Relaxed structures: I4/mmm Y2BiO2(001) on Fm-3m PbS(100)

5 cells of Y2BiO2(001) on 4 of PbS(100), with [120] along [011]; the film is strained by −2.5% and −2.5% in the plane and +2.2% along its normal. The learned potential PET-MAD placed the film on the substrate, for up to three pairs of terminations. DFT then relaxed up to 6 Å on each side of the interface, with the rest of the substrate held and the rest of the film rigid, and the same atoms of each slab alone.

The interface (10 Bi, 20 O, 32 Pb, 32 S and 20 Y atoms), relaxed in r2SCAN+rVV10:
114
Lattice="8.4066 0 0 0 8.4066 0 0 0 50.4" pbc="T T F"
Pb 2.106 2.104 7.523
Pb 6.309 2.104 7.523
Pb 2.106 6.307 7.523
Pb 6.309 6.307 7.523
S 0.006 0.008 7.57
S 4.209 0.008 7.57
S 0.006 4.211 7.57
S 4.209 4.211 7.57
S 2.107 2.099 10.3
S 6.31 2.099 10.3
Pb 0.003 4.201 10.344
Pb 4.206 4.201 10.344
S 2.107 6.302 10.3
S 6.31 6.302 10.3
Pb 0.003 8.404 10.344
Pb 4.206 8.404 10.344
S 0 0 13.453
S 4.203 0 13.453
Pb 2.102 2.102 13.453
Pb 6.305 2.102 13.453
S 0 4.203 13.453
S 4.203 4.203 13.453
Pb 2.102 6.305 13.453
Pb 6.305 6.305 13.453
Pb 0 0 16.426
Pb 4.203 0 16.426
S 2.102 2.102 16.426
S 6.305 2.102 16.426
Pb 0 4.203 16.426
Pb 4.203 4.203 16.426
S 2.102 6.305 16.426
S 6.305 6.305 16.426
S 0 0 19.398
S 4.203 0 19.398
Pb 2.102 2.102 19.398
Pb 6.305 2.102 19.398
S 0 4.203 19.398
S 4.203 4.203 19.398
Pb 2.102 6.305 19.398
Pb 6.305 6.305 19.398
Pb 0 0 22.37
Pb 4.203 0 22.37
S 2.102 2.102 22.37
S 6.305 2.102 22.37
Pb 0 4.203 22.37
Pb 4.203 4.203 22.37
S 2.102 6.305 22.37
S 6.305 6.305 22.37
S 4.111 4.213 25.124
S 0.047 4.26 25.217
Pb 2.026 6.162 25.183
S 4.266 0.102 25.313
Pb 6.29 2.013 25.292
Pb 6.388 6.171 25.291
Pb 2.186 2.197 25.566
S 8.334 8.314 25.568
Pb 5.476 3.85 27.84
Pb 4.031 7.187 27.923
Pb 0.186 8.394 28.295
Pb 2.515 3.242 28.697
S 1.499 6.088 29.049
S 6.525 6.801 29.193
S 3.605 0.74 29.831
S 7.014 2.604 29.865
Y 7.891 5.121 31.231
Y 6.141 0.157 31.35
Y 1.18 1.795 31.371
Y 4.58 3.326 31.356
Y 2.821 6.862 31.379
O 3.71 5.112 32.361
O 1.142 5.972 32.447
O 7.039 6.809 32.41
O 1.957 0.081 32.54
O 7.885 0.92 32.477
O 2.851 2.591 32.53
O 0.364 3.478 32.474
O 6.231 4.298 32.458
O 4.522 7.652 32.541
O 5.354 1.765 32.649
Y 7.089 2.633 33.62
Y 2.036 4.317 33.591
Y 5.382 5.953 33.582
Y 0.268 7.627 33.618
Y 3.653 0.907 33.693
Bi 6.204 0.083 35.928
Bi 1.16 1.764 35.928
Bi 4.523 3.445 35.928
Bi 7.885 5.127 35.928
Bi 2.841 6.808 35.928
Y 3.676 0.921 38.181
Y 7.038 2.603 38.181
Y 1.994 4.284 38.181
Y 5.357 5.965 38.181
Y 0.313 7.647 38.181
O 1.998 0.079 39.297
O 7.882 0.921 39.297
O 5.36 1.76 39.297
O 2.838 2.602 39.297
O 0.317 3.442 39.297
O 6.201 4.283 39.297
O 3.679 5.123 39.297
O 1.157 5.965 39.297
O 7.042 6.804 39.297
O 4.519 7.646 39.297
Y 6.201 0.078 40.469
Y 1.157 1.76 40.469
Y 4.52 3.441 40.469
Y 7.883 5.122 40.469
Y 2.839 6.804 40.469
Bi 3.682 0.928 42.928
Bi 7.045 2.609 42.928
Bi 2.001 4.29 42.928
Bi 5.363 5.972 42.928
Bi 0.319 7.653 42.928

The strained slab of I4/mmm Y2BiO2(001) alone (10 Bi, 20 O and 20 Y atoms), relaxed in r2SCAN+rVV10:
50
Lattice="8.4066 0 0 0 8.4066 0 0 0 25.6" pbc="T T F"
Y 6.203 0.079 7.094
Y 1.159 1.761 7.095
Y 4.521 3.441 7.094
Y 7.885 5.123 7.095
Y 2.84 6.804 7.095
O 2 0.079 8.139
O 7.884 0.92 8.139
O 5.363 1.76 8.139
O 2.84 2.601 8.139
O 0.319 3.442 8.14
O 6.203 4.282 8.139
O 3.681 5.123 8.139
O 1.159 5.964 8.14
O 7.044 6.804 8.138
O 4.521 7.645 8.138
Y 3.681 0.92 9.377
Y 7.043 2.601 9.377
Y 1.999 4.283 9.378
Y 5.362 5.964 9.376
Y 0.318 7.645 9.377
Bi 6.202 0.079 11.497
Bi 1.158 1.76 11.497
Bi 4.521 3.442 11.497
Bi 7.883 5.123 11.497
Bi 2.839 6.804 11.497
Y 3.674 0.918 13.75
Y 7.036 2.599 13.75
Y 1.992 4.281 13.75
Y 5.355 5.962 13.75
Y 0.311 7.643 13.75
O 1.996 0.076 14.865
O 7.88 0.917 14.866
O 5.358 1.757 14.865
O 2.836 2.599 14.866
O 0.314 3.438 14.865
O 6.199 4.28 14.866
O 3.677 5.12 14.865
O 1.155 5.961 14.866
O 7.04 6.801 14.865
O 4.517 7.643 14.866
Y 6.199 0.075 16.037
Y 1.155 1.756 16.037
Y 4.518 3.438 16.037
Y 7.88 5.119 16.037
Y 2.837 6.8 16.037
Bi 3.68 0.924 18.496
Bi 7.042 2.606 18.496
Bi 1.998 4.287 18.496
Bi 5.361 5.968 18.496
Bi 0.317 7.65 18.496
